Relaxed structures: I41/amd Sn(110) on Pnnm PtGe2(101)

6 cells of Sn(110) on 2 of PtGe2(101), with [1-15] along [1-1-1]; the film is strained by +4.7% and −2.6% in the plane and −0.4% along its normal. The learned potential PET-MAD placed the film on the substrate, for up to three pairs of terminations. DFT then relaxed up to 6 Å on each side of the interface, with the rest of the substrate held and the rest of the film rigid, and the same atoms of each slab alone.

The interface (Ge40Pt20Sn36), relaxed in r2SCAN+rVV10:
96
Lattice="6.2158 6.4652 0 -6.2158 6.4652 0 0 0 38.4" pbc="T T F"
Ge 0.83 1.388 7.478
Ge -3.915 4.624 7.475
Ge 2.301 4.624 7.475
Ge 0.83 7.853 7.478
Pt 0.062 5.572 7.833
Pt -3.15 8.805 7.833
Pt 3.066 8.805 7.833
Pt 0.062 12.037 7.833
Ge -0.839 3.249 7.946
Ge -2.249 6.482 7.949
Ge 3.967 6.482 7.949
Ge -0.839 9.714 7.946
Ge 2.303 3.182 10.007
Ge -5.408 6.415 10.012
Ge 0.808 6.415 10.012
Ge 2.303 9.648 10.007
Pt -0.013 4.026 10.349
Pt -3.092 7.262 10.349
Pt 3.123 7.262 10.349
Pt -0.013 10.492 10.349
Ge -0.811 1.696 10.742
Ge -2.295 4.928 10.741
Ge 3.921 4.928 10.741
Ge -0.811 8.161 10.742
Ge 0.789 5.048 12.532
Ge -3.897 8.28 12.532
Ge 2.319 8.28 12.532
Ge 0.789 11.513 12.532
Pt 0 2.671 12.969
Pt -3.108 5.904 12.969
Pt 3.108 5.904 12.969
Pt 0 9.136 12.969
Ge -2.319 3.527 13.406
Ge -0.789 6.76 13.406
Ge 5.427 6.76 13.406
Ge -2.319 9.993 13.406
Ge 0.802 3.709 15.128
Ge -3.907 6.939 15.148
Ge 2.311 6.917 15.158
Ge 0.783 10.16 15.166
Pt 0.007 1.347 15.572
Pt -3.138 4.576 15.575
Pt 3.104 4.556 15.554
Pt 0.015 7.79 15.558
Ge -0.803 5.394 15.986
Ge -2.303 8.64 15.977
Ge 3.893 8.651 15.977
Ge -0.801 11.892 15.985
Ge 0.85 2.338 17.795
Ge 2.296 5.532 17.812
Ge -3.985 5.572 17.837
Ge 0.811 8.776 17.837
Pt 0.004 6.452 18.116
Pt -3.08 9.693 18.131
Pt 3.097 9.682 18.122
Pt 6.157 6.472 18.157
Ge -0.781 4.033 18.543
Ge -2.294 7.285 18.484
Ge -0.785 10.564 18.544
Ge 3.826 7.315 18.577
Sn 0.276 1.117 20.585
Sn -2.999 4.235 20.608
Sn 0.128 5.694 20.662
Sn -3.205 8.967 20.689
Sn 0.161 10.115 21.037
Sn 3.02 6.768 21.101
Sn -1.972 6.803 22.434
Sn -1.684 2.482 22.609
Sn 1.146 3.714 22.725
Sn 4.242 4.694 22.78
Sn -4.901 5.854 22.76
Sn 1.056 8.058 22.923
Sn -1.593 4.771 24.764
Sn 4.625 6.907 24.814
Sn -1.726 8.937 24.784
Sn 1.486 5.832 24.866
Sn -4.703 8.024 24.858
Sn 1.611 10.226 24.872
Sn -0.311 2.888 26.812
Sn 2.797 3.965 26.812
Sn -3.419 6.12 26.812
Sn -0.311 7.198 26.812
Sn 2.797 8.276 26.812
Sn -0.311 11.508 26.812
Sn -0.317 0.735 28.976
Sn -3.425 3.967 28.976
Sn -0.317 5.045 28.976
Sn 2.791 6.122 28.976
Sn -3.425 8.277 28.976
Sn -0.317 9.355 28.976
Sn -1.889 2.337 30.931
Sn 1.219 3.414 30.931
Sn -4.997 5.569 30.931
Sn -1.889 6.647 30.931
Sn 1.219 7.724 30.931
Sn -1.889 10.957 30.931

The strained slab of I41/amd Sn(110) alone (Sn36), relaxed in r2SCAN+rVV10:
36
Lattice="6.2158 6.4652 0 -6.2158 6.4652 0 0 0 24" pbc="T T F"
Sn -0.932 4.372 6.879
Sn 2.171 5.452 6.88
Sn 5.279 6.523 6.877
Sn -4.04 7.606 6.88
Sn -0.936 8.684 6.879
Sn 2.171 9.756 6.878
Sn -1.969 2.119 8.783
Sn 1.138 3.198 8.787
Sn -5.078 5.352 8.782
Sn -1.968 6.429 8.786
Sn 1.134 7.508 8.787
Sn -1.972 10.74 8.787
Sn 0.866 0.941 10.989
Sn -2.243 4.173 10.989
Sn 0.866 5.251 10.991
Sn 3.975 6.33 10.989
Sn -2.242 8.483 10.991
Sn 0.868 9.564 10.989
Sn -0.359 2.864 12.979
Sn 2.748 3.942 12.979
Sn -3.467 6.096 12.979
Sn -0.359 7.174 12.979
Sn 2.748 8.252 12.979
Sn -0.359 11.484 12.979
Sn -0.365 0.711 15.143
Sn -3.473 3.943 15.143
Sn -0.365 5.021 15.143
Sn 2.743 6.098 15.143
Sn -3.473 8.253 15.143
Sn -0.365 9.331 15.143
Sn -1.937 2.313 17.098
Sn 1.171 3.39 17.098
Sn 4.279 4.468 17.098
Sn -5.045 5.545 17.098
Sn -1.937 6.623 17.098
Sn 1.171 7.7 17.098
